Relaxed structures from a DFT study of Al(hfac)(CH3)2 adsorbed on Ru(0001)

They can include metastable forms and reference structures, such as a clean host or a free molecule. Learned potentials proposed many of the starting structures, and made any amorphous part.

A slab (AlC7F6H7O2Ru100), relaxed in rev-vdW-DF2 with the first 50 atoms held:
123
Lattice="13.5531 0 0 -6.7765 11.7373 0 0 0 25" pbc="T T F"
Ru 0 1.565 6
Ru 2.711 1.565 6
Ru 5.421 1.565 6
Ru 8.132 1.565 6
Ru 10.842 1.565 6
Ru -1.355 3.912 6
Ru 1.355 3.912 6
Ru 4.066 3.912 6
Ru 6.777 3.912 6
Ru 9.487 3.912 6
Ru -2.711 6.26 6
Ru 0 6.26 6
Ru 2.711 6.26 6
Ru 5.421 6.26 6
Ru 8.132 6.26 6
Ru -4.066 8.607 6
Ru -1.355 8.607 6
Ru 1.355 8.607 6
Ru 4.066 8.607 6
Ru 6.776 8.607 6
Ru -5.421 10.955 6
Ru -2.711 10.955 6
Ru 0 10.955 6
Ru 2.711 10.955 6
Ru 5.421 10.955 6
Ru 1.355 0.782 8.138
Ru 4.066 0.782 8.138
Ru 6.777 0.782 8.138
Ru 9.487 0.782 8.138
Ru 12.198 0.782 8.138
Ru 0 3.13 8.138
Ru 2.711 3.13 8.138
Ru 5.421 3.13 8.138
Ru 8.132 3.13 8.138
Ru 10.843 3.13 8.138
Ru -1.355 5.477 8.138
Ru 1.355 5.477 8.138
Ru 4.066 5.477 8.138
Ru 6.777 5.477 8.138
Ru 9.487 5.477 8.138
Ru -2.711 7.825 8.138
Ru 0 7.825 8.138
Ru 2.711 7.825 8.138
Ru 5.421 7.825 8.138
Ru 8.132 7.825 8.138
Ru -4.066 10.172 8.138
Ru -1.355 10.172 8.138
Ru 1.355 10.172 8.138
Ru 4.066 10.172 8.138
Ru 6.777 10.172 8.138
Ru -0.006 1.56 10.268
Ru 2.709 1.563 10.271
Ru 5.424 1.566 10.267
Ru 8.133 1.569 10.275
Ru 10.842 1.569 10.258
Ru -1.355 3.897 10.263
Ru 1.361 3.909 10.274
Ru 4.073 3.913 10.277
Ru 6.777 3.912 10.279
Ru 9.497 3.903 10.279
Ru -2.731 6.274 10.252
Ru 0.008 6.26 10.305
Ru 2.702 6.26 10.284
Ru 5.414 6.258 10.279
Ru 8.117 6.264 10.278
Ru -4.071 8.612 10.275
Ru -1.35 8.606 10.276
Ru 1.352 8.606 10.287
Ru 4.062 8.604 10.281
Ru 6.774 8.611 10.27
Ru -5.423 10.954 10.275
Ru -2.707 10.955 10.277
Ru -0.002 10.954 10.267
Ru 2.705 10.955 10.283
Ru 5.417 10.95 10.28
Ru 1.367 0.742 12.33
Ru 12.194 0.746 12.325
Ru 4.083 0.769 12.329
Ru 6.779 0.782 12.342
Ru 9.487 0.785 12.338
Ru 2.767 3.11 12.328
Ru 5.449 3.127 12.334
Ru 8.126 3.123 12.337
Ru -1.436 5.514 12.291
Ru 4.081 5.487 12.336
Ru 6.757 5.478 12.339
Ru 9.436 5.51 12.321
Ru 2.739 7.833 12.338
Ru 5.417 7.825 12.34
Ru 8.127 7.831 12.338
Ru -2.758 7.857 12.32
Ru -4.068 10.174 12.338
Ru -1.383 10.198 12.328
Ru 1.383 10.212 12.332
Ru 4.062 10.166 12.34
Ru 6.771 10.175 12.339
Ru 0.048 3.057 12.445
Ru 10.86 3.195 12.421
Ru 1.357 5.446 12.383
Ru 0.001 7.819 12.418
H 0.089 8.906 14.076
C -2.068 3.903 14.403
O -1.801 5.307 14.376
C -0.835 3.094 14.486
C 0.527 3.591 14.466
O 0.885 4.951 14.481
C -0.047 8.053 14.822
H -0.961 2.103 14.932
F 2.817 3.05 14.887
Al -0.352 6.099 15.209
F 1.329 1.477 15.272
C 1.525 2.817 15.307
F 9.312 4.311 15.317
H 0.866 8.171 15.432
H -0.907 8.438 15.401
F 10.137 2.285 15.525
C 10.456 3.604 15.491
F 1.486 3.195 16.602
F 10.919 3.923 16.732
C -0.377 5.945 17.156
H -0.398 4.905 17.507
H 0.522 6.418 17.583
H -1.253 6.454 17.591

A slab (AlC7F6H7O2Ru100), relaxed in rev-vdW-DF2 with the first 50 atoms held:
123
Lattice="13.5531 0 0 -6.7765 11.7373 0 0 0 25" pbc="T T F"
Ru 0 1.565 6
Ru 2.711 1.565 6
Ru 5.421 1.565 6
Ru 8.132 1.565 6
Ru 10.842 1.565 6
Ru -1.355 3.912 6
Ru 1.355 3.912 6
Ru 4.066 3.912 6
Ru 6.777 3.912 6
Ru 9.487 3.912 6
Ru -2.711 6.26 6
Ru 0 6.26 6
Ru 2.711 6.26 6
Ru 5.421 6.26 6
Ru 8.132 6.26 6
Ru -4.066 8.607 6
Ru -1.355 8.607 6
Ru 1.355 8.607 6
Ru 4.066 8.607 6
Ru 6.776 8.607 6
Ru -5.421 10.955 6
Ru -2.711 10.955 6
Ru 0 10.955 6
Ru 2.711 10.955 6
Ru 5.421 10.955 6
Ru 1.355 0.782 8.138
Ru 4.066 0.782 8.138
Ru 6.777 0.782 8.138
Ru 9.487 0.782 8.138
Ru 12.198 0.782 8.138
Ru 0 3.13 8.138
Ru 2.711 3.13 8.138
Ru 5.421 3.13 8.138
Ru 8.132 3.13 8.138
Ru 10.843 3.13 8.138
Ru -1.355 5.477 8.138
Ru 1.355 5.477 8.138
Ru 4.066 5.477 8.138
Ru 6.777 5.477 8.138
Ru 9.487 5.477 8.138
Ru -2.711 7.825 8.138
Ru 0 7.825 8.138
Ru 2.711 7.825 8.138
Ru 5.421 7.825 8.138
Ru 8.132 7.825 8.138
Ru -4.066 10.172 8.138
Ru -1.355 10.172 8.138
Ru 1.355 10.172 8.138
Ru 4.066 10.172 8.138
Ru 6.777 10.172 8.138
Ru 8.145 6.278 10.239
Ru -0.002 1.569 10.271
Ru 2.703 1.565 10.265
Ru 5.428 1.569 10.265
Ru 8.124 1.568 10.281
Ru 10.841 1.568 10.27
Ru -1.356 3.904 10.277
Ru 1.346 3.916 10.281
Ru 4.073 3.922 10.313
Ru 6.77 3.89 10.255
Ru 9.49 3.906 10.276
Ru -2.708 6.26 10.278
Ru 0.004 6.258 10.278
Ru 2.712 6.254 10.286
Ru 5.412 6.266 10.278
Ru -4.074 8.609 10.266
Ru -1.354 8.605 10.282
Ru 1.343 8.61 10.277
Ru 4.054 8.614 10.271
Ru 6.777 8.615 10.253
Ru -2.711 10.939 10.269
Ru 5.413 10.947 10.275
Ru -5.419 10.955 10.279
Ru -0.003 10.954 10.277
Ru 2.71 10.955 10.273
Ru 1.308 0.766 12.327
Ru 4.068 0.766 12.338
Ru 6.818 0.766 12.347
Ru 9.485 0.785 12.34
Ru 12.199 0.778 12.335
Ru -0.021 3.127 12.344
Ru 8.133 3.085 12.335
Ru 10.835 3.12 12.341
Ru -1.338 5.471 12.338
Ru 1.334 5.473 12.336
Ru 6.859 5.452 12.271
Ru 9.527 5.47 12.32
Ru -2.699 7.825 12.333
Ru -0.027 7.822 12.337
Ru 2.659 7.841 12.328
Ru -4.077 10.16 12.338
Ru -1.357 10.158 12.335
Ru 1.337 10.19 12.333
Ru 4.049 10.207 12.333
Ru 6.794 10.204 12.332
Ru 2.691 3.12 12.365
Ru 4.081 5.509 12.401
Ru 8.106 7.805 12.4
Ru 5.358 7.861 12.44
Ru 5.369 3.089 12.486
C 4.069 2.241 14.048
H 3.877 1.097 14.206
H 3.051 2.717 14.306
O 7.349 5.705 14.332
C 7.529 7.114 14.386
O 4.607 5.945 14.543
C 4.929 7.305 14.489
C 6.262 7.861 14.483
Al 5.892 4.626 14.648
F 2.628 7.815 14.92
H 6.354 8.86 14.918
H 4.646 2.433 14.966
C 3.917 8.056 15.337
F 4.094 9.399 15.322
F -3.854 6.793 15.351
C 8.509 7.419 15.513
F -4.808 8.748 15.63
H 6.558 2.833 16.389
C 6.013 3.789 16.412
F 3.974 7.656 16.626
F 8.012 6.998 16.715
H 5.029 3.617 16.873
H 6.571 4.473 17.072

A slab (AlC7F6H7O2Ru100), relaxed in rev-vdW-DF2 with the first 50 atoms held:
123
Lattice="13.5531 0 0 -6.7765 11.7373 0 0 0 25" pbc="T T F"
Ru 0 1.565 6
Ru 2.711 1.565 6
Ru 5.421 1.565 6
Ru 8.132 1.565 6
Ru 10.842 1.565 6
Ru -1.355 3.912 6
Ru 1.355 3.912 6
Ru 4.066 3.912 6
Ru 6.777 3.912 6
Ru 9.487 3.912 6
Ru -2.711 6.26 6
Ru 0 6.26 6
Ru 2.711 6.26 6
Ru 5.421 6.26 6
Ru 8.132 6.26 6
Ru -4.066 8.607 6
Ru -1.355 8.607 6
Ru 1.355 8.607 6
Ru 4.066 8.607 6
Ru 6.776 8.607 6
Ru -5.421 10.955 6
Ru -2.711 10.955 6
Ru 0 10.955 6
Ru 2.711 10.955 6
Ru 5.421 10.955 6
Ru 1.355 0.782 8.138
Ru 4.066 0.782 8.138
Ru 6.777 0.782 8.138
Ru 9.487 0.782 8.138
Ru 12.198 0.782 8.138
Ru 0 3.13 8.138
Ru 2.711 3.13 8.138
Ru 5.421 3.13 8.138
Ru 8.132 3.13 8.138
Ru 10.843 3.13 8.138
Ru -1.355 5.477 8.138
Ru 1.355 5.477 8.138
Ru 4.066 5.477 8.138
Ru 6.777 5.477 8.138
Ru 9.487 5.477 8.138
Ru -2.711 7.825 8.138
Ru 0 7.825 8.138
Ru 2.711 7.825 8.138
Ru 5.421 7.825 8.138
Ru 8.132 7.825 8.138
Ru -4.066 10.172 8.138
Ru -1.355 10.172 8.138
Ru 1.355 10.172 8.138
Ru 4.066 10.172 8.138
Ru 6.777 10.172 8.138
Ru 8.116 1.584 10.239
Ru -0.004 1.559 10.288
Ru 2.705 1.562 10.278
Ru 5.417 1.566 10.278
Ru 10.849 1.571 10.278
Ru -1.346 3.918 10.27
Ru 1.367 3.914 10.278
Ru 4.064 3.91 10.282
Ru 6.783 3.915 10.267
Ru 9.486 3.921 10.253
Ru 5.421 6.245 10.268
Ru -2.706 6.252 10.275
Ru -0.002 6.259 10.274
Ru 2.712 6.26 10.278
Ru 8.128 6.261 10.278
Ru -4.066 8.612 10.271
Ru -1.355 8.611 10.27
Ru 1.362 8.611 10.281
Ru 4.06 8.612 10.264
Ru 6.783 8.607 10.267
Ru -2.711 10.945 10.277
Ru 2.715 10.932 10.255
Ru -5.414 10.958 10.281
Ru -0.005 10.95 10.277
Ru 5.413 10.963 10.312
Ru 1.378 0.776 12.337
Ru 4.05 0.774 12.339
Ru 6.735 0.78 12.321
Ru 9.405 0.759 12.269
Ru 0.052 3.144 12.329
Ru 2.738 3.127 12.337
Ru 5.41 3.132 12.332
Ru -1.343 5.513 12.333
Ru 1.375 5.494 12.333
Ru 4.069 5.463 12.336
Ru 6.787 5.465 12.337
Ru 9.467 5.511 12.332
Ru -2.708 7.821 12.337
Ru 0.004 7.825 12.337
Ru 2.668 7.815 12.346
Ru 5.423 7.808 12.338
Ru 8.182 7.805 12.328
Ru 1.356 10.126 12.335
Ru -4.046 10.169 12.344
Ru -1.349 10.164 12.341
Ru 12.181 0.812 12.4
Ru 8.159 3.108 12.402
Ru 10.907 3.162 12.441
Ru 6.797 10.162 12.366
Ru 4.119 10.128 12.489
C 5.424 9.281 14.049
H 5.619 8.136 14.205
O 8.919 1.004 14.331
H 6.442 9.759 14.306
C 8.736 2.412 14.387
O 11.66 1.249 14.542
C 11.335 2.608 14.49
C 10.001 3.161 14.485
Al 3.6 11.664 14.647
F 0.083 3.123 14.916
H 9.908 4.16 14.921
H 4.85 9.469 14.969
C -1.206 3.362 15.335
F -1.386 4.704 15.32
F 6.567 2.084 15.351
C 7.754 2.715 15.513
F 7.513 4.043 15.63
H 2.928 9.89 16.406
C 3.486 10.839 16.417
F -1.259 2.963 16.625
F 8.253 2.297 16.716
H 4.473 10.656 16.869
H 2.944 11.535 17.077
